Relaxed structures from a DFT study of Ruddlesden-Popper Sr2TiO4 with 2 Al for Ti and 1 O vacancy in 4 formula units; lowest arrangement found, stress-free

They can include metastable forms, forms that only their symmetry keeps from distorting, and reference structures, such as a clean host or a free molecule. Many lattices were held, and may come from another functional. Learned potentials proposed many of the starting structures, and made any amorphous part.

A crystal, started in the Ruddlesden–Popper n = 1 structure (Al2Sr8Ti2O15), relaxed in PBEsol with the lattice free:
{"group": "Cmmm", "cell": {"a": 7.71, "b": 7.711, "c": 12.308}, "sites": [["Al", "4h", 0.2291, 0.5, 0.5], ["O", "2a", 0, 0, 0], ["O", "2b", 0, 0.5, 0], ["O", "2c", 0, 0.5, 0.5], ["O", "4e", 0.25, 0.25, 0], ["O", "4f", 0.25, 0.25, 0.5], ["O", "8n", 0, 0.2555, 0.1609], ["O", "8o", 0.2158, 0, 0.3515], ["Sr", "8n", 0, 0.2481, 0.3577], ["Sr", "8o", 0.2467, 0, 0.1497], ["Ti", "4i", 0, 0.2523, 0]]}

A crystal, started in the Ruddlesden–Popper n = 1 structure (Al2Sr8Ti2O15), relaxed in r2SCAN+rVV10 with the lattice free:
{"group": "Cmmm", "cell": {"a": 7.708, "b": 7.711, "c": 12.362}, "sites": [["Al", "4i", 0, 0.2281, 0], ["O", "2a", 0, 0, 0], ["O", "2c", 0, 0.5, 0.5], ["O", "2d", 0, 0, 0.5], ["O", "4e", 0.25, 0.25, 0], ["O", "4f", 0.25, 0.25, 0.5], ["O", "8n", 0, 0.2821, 0.1475], ["O", "8o", 0.2451, 0, 0.3394], ["Sr", "8n", 0, 0.2533, 0.3499], ["Sr", "8o", 0.249, 0.5, 0.1423], ["Ti", "4h", 0.2479, 0, 0.5]]}

A crystal, started in the Ruddlesden–Popper n = 1 structure (Al2Sr8Ti2O15), relaxed in LDA with the lattice free:
{"group": "Cmmm", "cell": {"a": 7.628, "b": 7.631, "c": 12.195}, "sites": [["Al", "4i", 0, 0.2297, 0], ["O", "2a", 0, 0, 0], ["O", "2c", 0, 0.5, 0.5], ["O", "2d", 0, 0, 0.5], ["O", "4e", 0.25, 0.25, 0], ["O", "4f", 0.25, 0.25, 0.5], ["O", "8n", 0, 0.2841, 0.1489], ["O", "8o", 0.2444, 0, 0.3388], ["Sr", "8n", 0, 0.2533, 0.3502], ["Sr", "8o", 0.2489, 0.5, 0.1425], ["Ti", "4h", 0.2478, 0, 0.5]]}
